Relaxed point defects in ZnMn4N5 (I4/m)

Each is one defect in a periodic cell, named by the atoms that it adds and removes. Nearby atoms may have rearranged, and its site needn't be the most stable one. Unless it was free, the lattice is the bulk crystal's, which may come from another functional.

One N vacancy (Mn32N39Zn8, net moment 0.3 μB), relaxed in r2SCAN:
79
Lattice="6.6683 -6.6683 0 -6.6683 -6.6683 0 0 6.6683 -8.3219" pbc="T T T"
Zn 0 -6.668 -8.275
N -0.725 -4.618 -8.297
Mn 1.331 -4.042 -8.319
N -3.334 -3.334 -8.319
N 3.334 -3.334 -8.319
Mn -1.331 -2.626 -8.317
Mn -4.042 -1.331 -8.319
Mn 2.626 -1.331 -8.317
N 4.618 -0.725 -8.297
N -4.618 0.725 -8.297
Mn -2.626 1.331 -8.317
Mn 4.042 1.331 -8.319
Mn 1.331 2.626 -8.317
Mn -1.331 4.042 -8.319
N 0.725 4.618 -8.297
Mn 2.042 -5.939 -6.241
N -2.573 -5.439 -6.241
Mn -0.729 -4.627 -6.241
N 1.229 -4.095 -6.241
Zn -3.334 -3.334 -6.241
Zn 3.334 -3.334 -6.241
N -1.279 -2.559 -6.241
N 5.439 -2.573 -6.241
Mn -5.939 -2.042 -6.241
Mn 0.69 -2 -6.241
N 2.559 -1.279 -6.241
N -4.095 -1.229 -6.241
Mn -2 -0.69 -6.241
Mn 4.627 -0.729 -6.241
N 0 0 -6.241
Mn 2 0.69 -6.241
N -2.559 1.279 -6.241
Mn -0.69 2 -6.241
N 1.279 2.559 -6.241
N 0.725 -8.719 -4.186
N -2.05 -7.393 -4.186
Zn 0 -6.668 -4.208
N 2.05 -5.944 -4.186
Mn -2.627 -5.338 -4.164
Mn 4.043 -5.338 -4.165
N -0.725 -4.618 -4.186
Mn -5.338 -4.043 -4.165
Mn 1.331 -4.042 -4.164
N -3.334 -3.334 -4.164
N 3.334 -3.334 -4.164
Mn -1.331 -2.626 -4.165
Mn 5.338 -2.627 -4.164
N 0.722 -2.087 -4.154
Mn -4.042 -1.331 -4.164
Mn 2.626 -1.331 -4.165
N -2.087 -0.722 -4.154
Zn 0 0 -4.157
N 2.087 0.722 -4.154
N -0.722 2.087 -4.154
N -1.251 -9.27 -2.079
Mn 0.702 -8.666 -2.083
N 2.602 -7.919 -2.079
Mn -1.998 -7.371 -2.083
N 0 -6.668 -2.084
Mn -4.671 -5.966 -2.078
Mn 1.998 -5.966 -2.083
N -2.602 -5.417 -2.079
N 4.066 -5.417 -2.082
Mn -0.702 -4.671 -2.083
Mn 5.966 -4.671 -2.078
N -5.417 -4.066 -2.082
N 1.251 -4.066 -2.079
Zn -3.334 -3.334 -2.08
Zn 3.334 -3.334 -2.08
N -1.251 -2.602 -2.082
Mn 0.702 -1.998 -2.078
N 2.602 -1.251 -2.082
Mn -1.998 -0.702 -2.078
N 0 0 -2.077
N 0.722 -8.755 -0.007
N -2.087 -7.391 -0.007
Zn 0 -6.668 -0.004
N 2.087 -5.946 -0.007
N -0.722 -4.582 -0.007
